Relaxed surfaces of W18Ti4Bi4Na (P4/mmm)

Miller indices refer to the conventional cell with roughly a = 4.5 Å, c = 25.4 Å. A slab's termination, or an adsorbate's site, needn't be the most stable one. Unless it was free, the lattice is the bulk crystal's, which may come from another functional.

A (100) slab (12 Bi, 3 Na, 12 Ti and 54 W atoms), relaxed in r2SCAN with the first 27 atoms held:
81
Lattice="4.5134 0 0 0 25.0771 0 0 0 26.1034" pbc="T T F"
W 2.257 0 11.923
W 0 1.583 11.923
W 2.257 3.135 11.923
W 0 4.742 11.923
W 2.257 6.276 11.923
Ti 0 7.833 11.923
Bi 2.257 9.891 11.923
Na 0 12.539 11.923
Bi 2.257 15.186 11.923
Ti 0 17.244 11.923
W 2.257 18.801 11.923
W 0 20.335 11.923
W 2.257 21.942 11.923
W 0 23.495 11.923
W 0 0 14.18
W 2.257 1.582 14.18
W 0 3.135 14.18
W 2.257 4.742 14.18
W 0 6.276 14.18
Ti 2.257 7.833 14.18
Bi 0 9.891 14.18
Bi 0 15.186 14.18
Ti 2.257 17.244 14.18
W 0 18.801 14.18
W 2.257 20.335 14.18
W 0 21.942 14.18
W 2.257 23.495 14.18
Bi 2.257 8.716 6.236
Bi 2.257 16.361 6.236
Ti 0 7.522 7.25
Ti 0 17.555 7.25
W 2.257 6.032 7.421
W 2.257 19.045 7.421
W 2.257 0 7.493
W 0 1.533 7.531
W 2.257 3.044 7.493
W 0 4.6 7.546
W 0 20.477 7.546
W 2.257 22.033 7.493
W 0 23.544 7.531
Na 0 12.539 7.845
Bi 0 9.623 9.333
Bi 0 15.454 9.333
Ti 2.257 7.79 9.495
Ti 2.257 17.287 9.495
W 0 6.249 9.639
W 0 18.828 9.639
W 0 0 9.688
W 2.257 1.56 9.693
W 0 3.111 9.697
W 2.257 4.69 9.698
W 2.257 20.387 9.698
W 0 21.966 9.697
W 2.257 23.517 9.693
W 2.257 0 16.413
W 0 1.559 16.41
W 2.257 3.111 16.404
W 0 4.69 16.402
Na 0 12.539 16.433
W 0 20.387 16.402
W 2.257 21.967 16.404
W 0 23.518 16.41
W 2.257 6.253 16.467
W 2.257 18.824 16.467
Ti 0 7.796 16.616
Ti 0 17.281 16.616
Bi 2.257 9.613 16.82
Bi 2.257 15.464 16.82
W 0 0 18.609
W 2.257 1.53 18.574
W 0 3.037 18.61
W 2.257 4.592 18.556
W 2.257 20.485 18.556
W 0 22.04 18.61
W 2.257 23.548 18.574
W 0 6.015 18.682
W 0 19.062 18.682
Ti 2.257 7.506 18.876
Ti 2.257 17.571 18.876
Bi 0 8.623 19.959
Bi 0 16.454 19.959

A (001) slab (4 Bi, 1 Na, 4 Ti and 18 W atoms), relaxed in r2SCAN with the first 18 atoms held:
27
Lattice="4.5134 0 0 0 4.5134 0 0 0 37.2492" pbc="T T F"
Ti 0 0 12.115
Ti 2.257 2.257 12.116
W 2.257 0 13.673
W 0 2.257 13.673
W 0 0 15.206
W 2.257 2.257 15.207
W 2.257 0 16.814
W 0 2.257 16.814
W 0 0 18.366
W 2.257 2.257 18.366
W 2.257 0 19.949
W 0 2.257 19.949
W 0 0 21.531
W 2.257 2.257 21.531
W 2.257 0 23.084
W 0 2.257 23.084
W 0 0 24.691
W 2.257 2.257 24.691
Na 0 0 7.704
Bi 2.257 0 10.114
Bi 0 2.257 10.114
W 2.257 0 26.226
W 0 2.257 26.226
Ti 0 0 27.774
Ti 2.257 2.257 27.774
Bi 2.257 0 29.889
Bi 0 2.257 29.889

A (101) slab (12 Bi, 3 Na, 12 Ti and 54 W atoms), relaxed in r2SCAN with the first 39 atoms held:
81
Lattice="4.5134 0 0 0 25.48 0 0 0 29.4289" pbc="T T F"
W 2.257 0.358 11.663
W 0 1.886 11.938
Bi 2.257 14.147 11.852
W 2.257 3.468 12.223
Ti 0 16.172 12.216
W 0 4.977 12.495
W 2.257 17.705 12.492
Ti 2.257 6.51 12.77
W 0 19.214 12.764
W 2.257 20.796 13.049
Bi 0 8.535 13.135
W 0 22.324 13.324
W 2.257 23.881 13.604
W 0 25.439 13.884
Bi 0 13.747 14.073
W 2.257 1.487 14.159
W 0 3.068 14.444
Ti 2.257 15.772 14.438
W 2.257 4.578 14.716
W 0 17.305 14.713
Ti 0 6.111 14.992
W 2.257 18.814 14.985
W 0 20.396 15.27
Bi 2.257 8.135 15.356
W 2.257 21.924 15.545
Na 0 10.741 15.825
W 0 23.481 15.825
W 2.257 25.039 16.105
Bi 2.257 13.347 16.294
W 0 1.087 16.38
W 2.257 2.668 16.665
Ti 0 15.372 16.658
W 0 4.178 16.937
W 2.257 16.905 16.934
Ti 2.257 5.71 17.212
W 0 18.415 17.206
W 2.257 19.996 17.491
Bi 0 7.736 17.577
W 0 21.524 17.766
Bi 2.257 16.509 6.342
Ti 0 17.407 7.608
W 2.257 18.817 8.098
W 0 20.184 8.48
W 2.257 21.72 8.709
W 0 23.195 9.014
W 2.257 24.713 9.242
Bi 0 15.034 9.318
W 0 0.744 9.547
W 2.257 2.26 9.782
Bi 2.257 8.149 9.772
Ti 2.257 16.684 9.819
W 0 3.798 10.125
W 0 18.158 10.23
W 2.257 5.253 10.312
Na 0 10.413 10.451
Ti 0 6.779 10.584
W 2.257 19.681 10.589
W 0 21.238 10.866
W 2.257 22.766 11.137
W 0 24.303 11.401
W 2.257 23.062 18.028
W 0 24.601 18.295
W 2.257 0.65 18.563
W 0 2.208 18.839
Ti 2.257 15.097 18.851
W 0 16.633 19.119
W 2.257 3.73 19.186
W 2.257 18.086 19.306
Ti 0 5.23 19.605
Bi 0 13.698 19.561
W 0 19.627 19.649
W 2.257 21.139 19.883
Bi 2.257 6.963 20.182
W 0 22.653 20.185
Na 0 9.376 20.315
W 2.257 24.172 20.416
W 0 0.176 20.718
W 2.257 1.716 20.942
W 0 3.094 21.318
Ti 2.257 4.519 21.787
Bi 0 5.415 23.06

A (101) slab (20 Bi, 5 Na, 20 Ti and 90 W atoms), relaxed in r2SCAN with the first 39 atoms held:
135
Lattice="4.5134 0 0 0 25.48 0 0 0 38.313" pbc="T T F"
W 2.257 25.039 16.105
Bi 2.257 13.347 16.294
W 0 1.087 16.38
W 2.257 2.668 16.665
Ti 0 15.372 16.658
W 0 4.178 16.937
W 2.257 16.905 16.934
Ti 2.257 5.71 17.212
W 0 18.415 17.206
W 2.257 19.996 17.491
Bi 0 7.736 17.577
W 0 21.524 17.766
W 2.257 23.082 18.046
W 0 24.639 18.326
Bi 0 12.948 18.515
W 2.257 0.687 18.601
W 0 2.269 18.886
Ti 2.257 14.973 18.88
W 2.257 3.778 19.158
W 0 16.505 19.155
Ti 0 5.311 19.434
W 2.257 18.015 19.427
W 0 19.596 19.712
Bi 2.257 7.336 19.798
W 2.257 21.125 19.987
Na 0 9.942 20.267
W 0 22.682 20.267
W 2.257 24.239 20.547
Bi 2.257 12.548 20.736
W 0 0.287 20.822
W 2.257 1.869 21.107
Ti 0 14.573 21.1
W 0 3.378 21.379
W 2.257 16.106 21.376
W 0 17.615 21.648
Ti 2.257 4.911 21.654
W 2.257 19.197 21.933
Bi 0 6.936 22.019
W 0 20.725 22.208
Bi 2.257 16.75 6.103
Ti 0 17.558 7.431
W 2.257 18.914 8.017
W 0 20.246 8.476
W 2.257 21.746 8.744
Bi 0 15.162 9.042
Bi 2.257 7.769 9.088
W 0 23.191 9.071
W 2.257 24.678 9.309
W 0 0.673 9.609
Ti 2.257 16.759 9.601
Na 0 9.922 9.692
W 2.257 2.151 9.811
W 0 3.654 10.101
W 2.257 5.067 10.147
Ti 0 6.526 10.114
W 0 18.195 10.142
W 2.257 19.685 10.584
W 0 21.227 10.908
W 2.257 22.744 11.208
W 0 24.274 11.478
Bi 2.257 14.429 11.595
W 2.257 0.324 11.755
W 0 1.852 12.012
Ti 0 16.206 12.036
W 2.257 3.414 12.255
W 0 4.971 12.393
Ti 2.257 6.492 12.415
W 2.257 17.659 12.401
Bi 0 8.225 12.522
W 0 19.179 12.768
W 2.257 20.757 13.089
W 0 22.303 13.395
W 2.257 23.865 13.67
Bi 0 13.817 13.945
W 0 25.429 13.947
W 2.257 1.503 14.204
Ti 2.257 15.773 14.402
W 0 3.092 14.47
W 2.257 4.639 14.681
W 0 17.267 14.67
Ti 0 6.135 14.89
W 2.257 18.778 14.98
Bi 2.257 7.976 15.141
W 0 20.362 15.279
Na 0 10.624 15.398
W 2.257 21.904 15.571
W 0 23.469 15.851
W 2.257 22.293 22.462
W 0 23.857 22.742
W 2.257 25.399 23.031
Bi 0 12.3 23.179
W 0 1.503 23.328
Ti 2.257 14.149 23.416
W 2.257 3.014 23.641
W 0 15.642 23.628
W 2.257 17.186 23.841
Ti 0 4.519 23.919
W 0 18.777 24.11
Bi 2.257 6.487 24.356
W 2.257 20.331 24.367
W 0 21.895 24.644
Na 0 9.345 24.863
W 2.257 23.457 24.918
W 0 25 25.222
W 2.257 1.102 25.536
Bi 2.257 11.962 25.825
W 0 2.614 25.901
Ti 0 13.759 25.878
W 2.257 15.309 25.908
W 0 16.863 26.056
Ti 2.257 4.079 26.273
W 2.257 18.425 26.304
W 0 19.956 26.56
Bi 0 5.899 26.694
W 2.257 21.488 26.837
W 0 23.02 27.109
W 2.257 24.537 27.404
W 0 0.601 27.723
W 2.257 2.094 28.145
W 0 15.201 28.148
Ti 2.257 13.718 28.151
W 2.257 16.618 28.208
W 0 18.125 28.502
Ti 0 3.557 28.677
W 2.257 19.605 28.708
Bi 0 12.416 29.028
W 0 21.085 29.007
W 2.257 22.573 29.244
Bi 2.257 5.269 29.315
Na 0 7.576 29.431
W 0 24.027 29.57
W 2.257 0.054 29.826
W 0 1.399 30.269
Ti 2.257 2.787 30.811
Bi 0 3.625 32.126

A (201) slab (20 Bi, 5 Na, 20 Ti and 90 W atoms), relaxed in r2SCAN with the first 55 atoms held:
135
Lattice="4.5134 0 0 0 50.3569 0 0 0 27.831" pbc="T T F"
Na 0 12.084 11.668
Bi 2.257 14.721 11.905
Bi 0 39.899 11.905
Ti 0 16.77 12.09
Ti 2.257 41.949 12.09
W 2.257 18.321 12.229
W 0 43.5 12.229
W 0 19.849 12.367
W 2.257 45.027 12.367
W 2.257 21.449 12.511
W 0 46.628 12.511
W 0 22.996 12.65
W 2.257 48.174 12.65
W 2.257 24.572 12.792
W 0 49.75 12.792
W 2.257 0.969 12.934
W 0 26.148 12.934
W 0 2.516 13.073
W 2.257 27.694 13.073
W 2.257 4.116 13.217
W 0 29.295 13.217
W 0 5.644 13.354
W 2.257 30.822 13.354
Ti 2.257 7.195 13.494
Ti 0 32.373 13.494
Bi 0 9.244 13.678
Bi 2.257 34.422 13.678
Na 0 37.06 13.915
Bi 0 14.519 14.153
Bi 2.257 39.697 14.153
Ti 2.257 16.568 14.337
Ti 0 41.746 14.337
W 0 18.119 14.477
W 2.257 43.297 14.477
W 2.257 19.647 14.614
W 0 44.825 14.614
W 0 21.247 14.758
W 2.257 46.425 14.758
W 2.257 22.793 14.897
W 0 47.972 14.897
W 0 24.369 15.039
W 2.257 49.548 15.039
W 0 0.767 15.181
W 2.257 25.945 15.181
W 2.257 2.313 15.32
W 0 27.492 15.32
W 0 3.914 15.464
W 2.257 29.092 15.464
W 2.257 5.442 15.602
W 0 30.62 15.602
Ti 0 6.993 15.741
Ti 2.257 32.171 15.741
Bi 2.257 9.042 15.926
Bi 0 34.22 15.926
Na 0 11.679 16.163
Bi 2.257 16.558 6.208
Ti 0 17.551 7.405
W 2.257 19.004 7.758
Bi 2.257 33.669 7.774
W 0 20.405 8.016
W 2.257 21.955 8.108
W 0 23.449 8.278
W 2.257 24.972 8.381
W 0 26.491 8.553
W 2.257 27.993 8.653
Ti 0 32.452 8.749
W 0 29.536 8.839
W 2.257 30.963 8.832
Na 0 38.986 8.771
Bi 2.257 41.19 8.764
Bi 0 15.332 9.313
Ti 2.257 17.053 9.66
W 0 18.552 9.945
Ti 0 42.287 9.93
W 2.257 43.83 10.059
W 2.257 20.106 10.158
W 0 21.677 10.299
W 0 45.288 10.26
W 2.257 46.866 10.346
W 2.257 23.223 10.433
W 0 48.402 10.512
Bi 2.257 8.689 10.604
W 0 24.774 10.569
W 2.257 49.951 10.619
W 2.257 26.325 10.712
W 0 1.137 10.788
W 2.257 2.676 10.901
W 0 27.871 10.857
W 2.257 29.442 10.997
Bi 0 34.299 11.031
W 0 4.245 11.095
W 0 31.01 11.066
Ti 2.257 32.537 11.05
W 2.257 5.724 11.167
Ti 0 7.265 11.307
Ti 2.257 41.675 16.529
W 0 43.22 16.67
W 2.257 44.696 16.736
Bi 2.257 14.596 16.818
Ti 0 16.395 16.784
W 2.257 17.935 16.763
W 0 19.501 16.833
W 0 46.266 16.929
W 2.257 21.074 16.974
W 2.257 47.806 17.045
W 0 22.62 17.121
W 0 49.347 17.212
W 2.257 0.538 17.324
W 2.257 24.171 17.263
Bi 0 40.271 17.269
W 0 25.724 17.401
W 0 2.068 17.485
W 2.257 27.27 17.532
W 2.257 3.647 17.574
W 0 28.842 17.672
W 0 5.109 17.764
Ti 2.257 6.664 17.903
W 2.257 30.39 17.875
Ti 0 31.922 18.169
Na 0 36.264 18.378
Bi 2.257 33.73 18.552
Bi 0 7.87 18.884
W 0 17.983 18.993
W 2.257 19.411 18.989
Ti 2.257 16.488 19.073
W 0 20.953 19.179
W 2.257 22.456 19.279
W 0 23.975 19.451
W 2.257 25.5 19.554
W 0 27.001 19.722
W 2.257 28.554 19.808
Bi 0 15.286 20.06
W 0 29.964 20.059
Ti 2.257 31.433 20.384
Bi 0 32.437 21.575

A (201) slab (20 Bi, 5 Na, 20 Ti and 90 W atoms), relaxed in r2SCAN with the first 50 atoms held:
135
Lattice="4.5134 0 0 0 50.3569 0 0 0 26.058" pbc="T T F"
W 2.257 4.116 10.969
W 0 29.295 10.969
W 0 5.644 11.107
W 2.257 30.822 11.107
Ti 2.257 7.195 11.246
Ti 0 32.373 11.246
Bi 0 9.244 11.431
Bi 2.257 34.422 11.431
Na 0 37.06 11.668
Bi 0 14.519 11.905
Bi 2.257 39.697 11.905
Ti 2.257 16.568 12.09
Ti 0 41.746 12.09
W 0 18.119 12.229
W 2.257 43.297 12.229
W 2.257 19.647 12.367
W 0 44.825 12.367
W 0 21.247 12.511
W 2.257 46.425 12.511
W 2.257 22.793 12.65
W 0 47.972 12.65
W 0 24.369 12.792
W 2.257 49.548 12.792
W 0 0.767 12.934
W 2.257 25.945 12.934
W 2.257 2.313 13.073
W 0 27.492 13.073
W 0 3.914 13.217
W 2.257 29.092 13.217
W 2.257 5.442 13.354
W 0 30.62 13.354
Ti 0 6.993 13.494
Ti 2.257 32.171 13.494
Bi 2.257 9.042 13.678
Bi 0 34.22 13.678
Na 0 11.679 13.915
Bi 2.257 14.316 14.153
Bi 0 39.495 14.153
Ti 0 16.365 14.337
Ti 2.257 41.544 14.337
W 2.257 17.917 14.477
W 0 43.095 14.477
W 0 19.444 14.614
W 2.257 44.623 14.614
W 2.257 21.045 14.758
W 0 46.223 14.758
W 0 22.591 14.897
W 2.257 47.77 14.897
W 2.257 24.167 15.039
W 0 49.346 15.039
Bi 0 16.332 6.26
Ti 0 42.653 7.395
Ti 2.257 17.326 7.464
W 0 18.801 7.772
W 2.257 44.021 7.811
W 2.257 20.214 8.021
W 0 45.423 8.008
W 0 21.771 8.109
W 2.257 46.981 8.095
Bi 0 33.784 8.244
Bi 2.257 8.686 8.303
W 2.257 23.277 8.279
W 0 48.471 8.277
W 0 24.814 8.387
W 2.257 49.995 8.386
W 0 1.178 8.555
W 2.257 26.347 8.553
W 2.257 2.707 8.662
W 0 27.872 8.655
W 0 4.278 8.848
W 2.257 29.438 8.847
W 2.257 5.749 8.913
W 0 30.905 8.912
Ti 0 7.291 9.054
Ti 2.257 32.459 9.056
Bi 2.257 15.023 9.311
Bi 0 40.444 9.288
Na 0 12.049 9.472
Ti 0 16.846 9.681
Ti 2.257 42.079 9.673
W 2.257 18.376 9.958
W 0 43.56 9.952
W 2.257 45.104 10.147
W 0 19.924 10.162
W 2.257 21.495 10.299
W 0 46.683 10.298
W 0 23.041 10.436
W 2.257 48.226 10.43
W 2.257 24.596 10.568
W 0 49.785 10.571
W 2.257 0.981 10.707
W 0 26.156 10.707
W 0 2.532 10.847
W 2.257 27.705 10.843
W 2.257 0.522 15.153
W 0 25.708 15.157
W 0 2.074 15.286
W 2.257 27.26 15.286
W 2.257 3.638 15.423
W 0 28.828 15.421
W 0 5.194 15.635
W 2.257 30.373 15.612
Ti 2.257 6.685 15.911
Ti 0 31.909 15.896
Na 0 36.703 16.131
Bi 0 8.42 16.24
Bi 2.257 33.784 16.236
Ti 0 41.447 16.524
Ti 2.257 16.273 16.629
W 2.257 42.987 16.669
W 0 44.465 16.741
W 0 17.804 16.811
W 2.257 19.371 16.762
Bi 0 14.639 16.875
W 0 20.885 16.922
W 2.257 46.031 16.933
W 2.257 22.421 17.038
W 0 47.566 17.042
W 0 23.965 17.208
W 2.257 49.106 17.209
W 0 0.293 17.315
W 2.257 25.503 17.318
Bi 2.257 40.053 17.277
W 2.257 1.798 17.477
W 0 27.006 17.475
W 0 3.351 17.569
W 2.257 28.558 17.562
W 2.257 4.755 17.825
W 0 29.977 17.801
Ti 2.257 31.456 18.085
Ti 0 6.207 18.173
Bi 2.257 17.863 19.071
Bi 0 32.488 19.257
Bi 2.257 7.17 19.403
Na 0 15.825 19.72

A (102) slab (12 Bi, 3 Na, 12 Ti and 54 W atoms), relaxed in r2SCAN with the first 56 atoms held:
81
Lattice="4.5134 0 0 0 26.6523 0 0 0 32.1362" pbc="T T F"
Bi 2.257 12.76 11.657
W 0 19.881 11.821
W 2.257 26.545 11.822
W 2.257 21.342 12.347
W 0 1.405 12.366
Ti 0 14.696 12.353
W 2.257 2.848 12.885
W 2.257 16.162 12.881
W 0 22.831 12.883
Ti 0 4.313 13.413
W 0 17.605 13.4
W 2.257 24.32 13.419
Bi 0 11.996 13.78
W 2.257 19.117 13.945
W 0 25.78 13.945
Bi 2.257 6.249 14.11
W 2.257 0.64 14.489
Ti 2.257 13.932 14.477
W 0 20.577 14.47
W 0 2.083 15.009
Na 0 8.74 15.006
W 0 15.397 15.004
W 2.257 22.066 15.006
Ti 2.257 3.548 15.536
W 2.257 16.84 15.524
W 0 23.555 15.542
Bi 2.257 11.232 15.903
W 0 18.352 16.068
W 2.257 25.016 16.068
Bi 0 5.485 16.233
Ti 0 13.167 16.6
W 2.257 19.813 16.594
W 0 26.528 16.613
W 2.257 1.319 17.132
W 2.257 14.633 17.128
W 0 21.302 17.13
W 0 16.076 17.647
Ti 0 2.785 17.66
W 2.257 22.791 17.666
Bi 0 10.467 18.027
W 2.257 17.588 18.191
W 0 24.252 18.192
Bi 2.257 4.72 18.356
Ti 2.257 12.404 18.724
W 0 19.049 18.717
W 2.257 25.764 18.736
W 0 0.555 19.255
Na 0 7.212 19.253
W 0 13.869 19.251
W 2.257 20.538 19.253
Ti 2.257 2.02 19.783
W 2.257 15.312 19.77
W 0 22.027 19.789
W 0 16.824 20.315
W 2.257 23.488 20.315
Bi 0 3.956 20.48
Bi 2.257 15.919 6.647
Ti 0 16.622 8.033
W 2.257 17.95 8.727
Bi 0 13.983 9.222
W 0 19.25 9.313
W 2.257 20.74 9.792
Ti 2.257 15.567 10.079
W 0 22.152 10.35
Na 0 10.947 10.361
W 0 16.96 10.725
W 2.257 23.624 10.842
W 2.257 18.405 11.316
W 0 25.072 11.393
W 2.257 18.296 20.743
W 0 24.962 20.821
W 0 19.744 21.293
W 2.257 26.405 21.422
W 2.257 21.216 21.785
Ti 0 1.14 22.064
W 0 22.624 22.344
Bi 2.257 2.684 22.831
W 2.257 24.112 22.826
W 0 25.403 23.416
Ti 2.257 0.063 24.127
Bi 0 0.759 25.513

A (111) slab (16 Bi, 4 Na, 16 Ti and 72 W atoms), relaxed in r2SCAN with the first 40 atoms held:
108
Lattice="6.3829 0 0 3.1914 25.2794 0 0 0 27.3491" pbc="T T F"
W 4.787 21.162 11.429
W 7.979 21.162 11.429
Na 6.383 11.632 11.825
W 4.787 24.272 11.825
W 7.979 24.272 11.825
W 1.596 2.103 12.22
W 4.787 2.103 12.22
Ti 3.191 16.3 12.419
Ti 6.383 16.3 12.419
W 1.596 5.218 12.617
W 4.787 5.218 12.617
W 3.191 19.367 12.809
W 6.383 19.367 12.809
Bi 1.596 8.804 13.073
Bi 4.787 8.804 13.073
W 3.191 22.501 13.208
W 6.383 22.501 13.208
W 3.191 0.361 13.607
W 6.383 0.361 13.607
Bi 4.787 14.058 13.742
Bi 7.979 14.058 13.742
W 3.191 3.495 14.006
W 6.383 3.495 14.006
W 4.787 17.644 14.198
W 7.979 17.644 14.198
Ti 3.191 6.562 14.396
Ti 6.383 6.561 14.396
W 4.787 20.759 14.595
W 7.979 20.759 14.595
Na 3.191 11.23 14.99
W 4.787 23.869 14.99
W 7.979 23.869 14.99
W 1.596 1.7 15.386
W 4.787 1.7 15.386
Ti 3.191 15.897 15.584
Ti 6.383 15.898 15.585
W 1.596 4.815 15.783
W 4.787 4.815 15.783
W 3.191 18.964 15.975
W 6.383 18.964 15.975
Bi 4.818 16.57 6.271
Bi 7.948 16.57 6.271
Ti 3.191 6.595 7.66
Ti 6.383 6.598 7.655
W 3.191 4.057 7.845
W 4.506 18.935 7.82
W 8.259 18.935 7.82
W 6.383 4.06 7.862
W 5.053 21.648 8.349
W 7.713 21.648 8.349
Ti 3.191 16.935 8.823
Ti 6.383 17.047 8.816
W 4.556 24.625 8.763
W 8.21 24.625 8.763
W 1.611 2.416 9.093
W 4.772 2.416 9.093
Bi 1.594 8.629 9.052
Bi 4.789 8.629 9.052
W 1.596 5.503 9.45
W 4.787 5.503 9.45
Na 3.191 11.802 9.492
W 3.191 19.906 9.748
W 6.383 19.857 9.691
W 3.191 22.911 10.061
W 6.383 22.98 10.081
Bi 4.806 14.909 10.191
Bi 7.959 14.909 10.191
W 3.191 0.737 10.437
W 6.383 0.751 10.468
W 6.383 3.847 10.879
W 3.191 3.852 10.878
W 4.777 18.045 10.946
W 7.989 18.045 10.946
Ti 3.191 7.018 11.172
Ti 6.383 7.034 11.177
W 3.191 22.096 16.33
W 6.383 22.127 16.311
Bi 1.574 7.963 16.539
Bi 4.809 7.963 16.539
W 3.191 25.218 16.723
W 6.383 25.227 16.742
W 3.191 3 17.03
W 6.383 3.03 17.14
W 4.792 17.327 17.386
W 7.973 17.327 17.386
Bi 4.774 14.269 17.677
Bi 7.991 14.269 17.677
W 4.816 20.399 17.717
W 7.95 20.399 17.717
Ti 6.383 5.837 18.005
Ti 3.191 6.005 17.963
W 4.768 23.469 18.152
W 7.998 23.469 18.152
W 1.564 1.251 18.533
W 4.819 1.251 18.533
W 1.877 4.045 18.947
W 4.506 4.045 18.947
W 6.383 18.638 19.059
W 3.191 18.864 19.141
Ti 6.383 16.183 19.215
Ti 3.191 16.288 19.191
Na 6.383 8.952 19.322
W 6.383 21.867 19.345
W 3.191 21.501 19.367
W 6.383 24.837 19.701
W 3.191 24.873 19.727
Bi 1.583 6.357 20.572
Bi 4.8 6.357 20.572

A (112) slab (16 Bi, 4 Na, 16 Ti and 72 W atoms), relaxed in r2SCAN with the first 42 atoms held:
108
Lattice="6.3829 0 0 0 25.8767 0 0 0 26.924" pbc="T T F"
Ti 0 5.229 11.274
Ti 3.191 5.23 11.274
W 0 18.132 11.265
W 3.191 18.132 11.265
Bi 1.596 12.749 11.542
Bi 4.787 12.749 11.542
W 1.596 0.283 11.662
W 4.787 0.283 11.662
W 0 21.194 12.045
W 3.191 21.194 12.045
W 1.596 3.327 12.437
W 4.787 3.327 12.437
Na 3.191 9.789 12.435
W 1.596 16.252 12.433
W 4.787 16.252 12.433
W 0 24.261 12.825
W 3.191 24.261 12.825
W 1.596 19.296 13.208
W 4.787 19.296 13.208
Bi 1.596 6.83 13.328
Bi 4.787 6.83 13.328
W 0 1.447 13.605
W 3.191 1.447 13.605
Ti 0 14.35 13.596
Ti 3.191 14.349 13.596
W 1.596 22.334 13.981
W 4.787 22.334 13.981
Ti 0 4.442 14.367
Ti 3.191 4.442 14.367
W 0 17.345 14.358
W 3.191 17.345 14.358
Bi 1.596 11.962 14.635
Bi 4.787 11.962 14.635
W 1.596 25.372 14.755
W 4.787 25.372 14.755
W 0 20.407 15.138
W 3.191 20.407 15.138
W 1.596 2.539 15.529
W 4.787 2.539 15.529
Na 0 9.002 15.528
W 1.596 15.465 15.526
W 4.787 15.465 15.526
Ti 0 16.805 7.255
Ti 3.191 16.811 7.258
W 0 2.711 7.557
W 3.191 2.71 7.557
Ti 0 5.238 7.645
Ti 3.191 5.241 7.647
Bi 1.597 14.415 7.902
Bi 4.786 14.415 7.902
W 1.595 23.801 8.036
W 4.788 23.801 8.036
W 0 19.1 8.259
W 3.191 19.109 8.26
W 1.596 0.938 8.607
W 4.787 0.938 8.607
W 0 21.968 8.974
W 3.191 21.968 8.973
W 1.596 3.956 9.32
W 4.787 3.956 9.32
Bi 1.604 7.052 9.294
Bi 4.779 7.052 9.294
W 1.595 17.142 9.332
W 4.787 17.142 9.332
W 0 24.99 9.757
W 3.191 24.99 9.757
W 1.596 20.102 10.156
W 4.787 20.102 10.156
Ti 0 15.11 10.396
Ti 3.191 15.113 10.395
W 0 2.163 10.539
W 3.191 2.163 10.539
W 1.595 23.102 10.932
W 4.788 23.102 10.932
Na 0 9.315 11.136
W 0 23.453 15.88
W 3.191 23.453 15.879
W 1.596 18.522 16.263
W 4.787 18.522 16.263
W 0 0.579 16.625
W 3.191 0.583 16.633
Bi 1.6 5.642 16.699
Bi 4.783 5.642 16.699
Ti 0 13.481 16.94
Ti 3.191 13.508 16.944
W 1.596 21.529 17.077
W 4.787 21.529 17.077
Na 3.191 9.985 17.328
W 0 16.623 17.409
W 3.191 16.619 17.413
Ti 0 3.426 17.837
Ti 3.191 3.409 17.845
W 1.598 24.51 17.834
W 4.785 24.51 17.834
W 0 19.609 18.201
W 3.191 19.61 18.201
W 1.573 1.476 18.443
W 4.81 1.476 18.443
W 1.583 14.836 18.464
W 4.8 14.836 18.464
W 0 22.732 18.8
W 3.191 22.73 18.802
Bi 1.578 12.095 19.18
Bi 4.805 12.095 19.18
W 1.597 17.815 19.161
W 4.786 17.815 19.161
Bi 1.601 3.498 20.455
Bi 4.782 3.498 20.455

A (111) slab (16 Bi, 4 Na, 16 Ti and 72 W atoms), relaxed in r2SCAN with the first 42 atoms held:
108
Lattice="6.3829 0 0 3.1914 25.2794 0 0 0 27.0841" pbc="T T F"
W 4.787 18.046 11.167
W 7.979 18.046 11.167
Ti 3.191 6.964 11.365
Ti 6.383 6.965 11.365
W 4.787 21.162 11.563
W 7.979 21.162 11.563
Na 6.383 11.632 11.959
W 4.787 24.272 11.959
W 7.979 24.272 11.959
W 1.596 2.103 12.355
W 4.787 2.103 12.355
Ti 3.191 16.3 12.553
Ti 6.383 16.3 12.553
W 1.596 5.218 12.751
W 4.787 5.218 12.751
W 3.191 19.367 12.943
W 6.383 19.367 12.943
Bi 1.596 8.804 13.208
Bi 4.787 8.804 13.208
W 3.191 22.501 13.342
W 6.383 22.501 13.342
W 3.191 0.361 13.742
W 6.383 0.361 13.742
Bi 4.787 14.058 13.876
Bi 7.979 14.058 13.876
W 3.191 3.495 14.141
W 6.383 3.495 14.141
W 4.787 17.644 14.333
W 7.979 17.644 14.333
Ti 3.191 6.562 14.531
Ti 6.383 6.561 14.531
W 4.787 20.759 14.729
W 7.979 20.759 14.729
Na 3.191 11.23 15.125
W 4.787 23.869 15.125
W 7.979 23.869 15.125
W 1.596 1.7 15.521
W 4.787 1.7 15.521
Ti 3.191 15.897 15.719
Ti 6.383 15.898 15.719
W 1.596 4.815 15.917
W 4.787 4.815 15.917
Bi 4.817 16.461 6.496
Bi 7.949 16.461 6.496
W 3.191 1.136 7.667
W 6.383 1.067 7.66
Ti 3.191 6.59 7.784
Ti 6.383 6.654 7.778
W 3.191 4.041 7.889
W 6.383 4.166 7.926
W 4.507 18.851 8
W 8.259 18.851 8
W 5.046 21.575 8.5
W 7.72 21.575 8.5
W 4.764 24.663 8.797
W 8.002 24.663 8.797
Ti 3.191 16.887 9.045
Ti 6.383 17.014 9.036
W 1.582 2.439 9.246
W 4.801 2.439 9.246
Bi 1.599 8.615 9.275
Bi 4.784 8.615 9.275
W 1.593 5.513 9.579
W 4.79 5.513 9.579
Na 3.191 11.754 9.654
W 6.383 19.828 9.844
W 3.191 19.889 9.894
W 3.191 22.922 10.156
W 6.383 22.954 10.226
Bi 4.807 14.84 10.364
Bi 7.959 14.84 10.364
W 3.191 0.731 10.61
W 6.383 0.731 10.624
W 3.191 3.858 11.016
W 6.383 3.86 11.026
W 3.191 19.002 16.058
W 6.383 19.004 16.068
W 3.191 22.131 16.46
W 6.383 22.131 16.474
Bi 1.616 8.022 16.72
Bi 4.767 8.022 16.72
W 3.191 25.219 16.928
W 6.383 25.188 16.858
W 3.191 3.034 17.24
W 6.383 2.972 17.19
Na 6.383 11.108 17.43
W 4.784 17.349 17.505
W 7.982 17.349 17.505
Bi 4.79 14.247 17.809
Bi 7.976 14.247 17.809
W 4.774 20.423 17.838
W 7.992 20.423 17.838
Ti 3.191 5.848 18.048
Ti 6.383 5.975 18.039
W 4.764 23.478 18.287
W 8.002 23.478 18.287
W 1.854 1.287 18.584
W 4.529 1.287 18.584
W 1.315 4.011 19.084
W 5.067 4.011 19.084
W 3.191 18.696 19.158
W 6.383 18.821 19.195
Ti 3.191 16.208 19.306
Ti 6.383 16.272 19.3
W 6.383 21.726 19.417
W 3.191 21.795 19.424
Bi 1.625 6.401 20.588
Bi 4.758 6.401 20.588
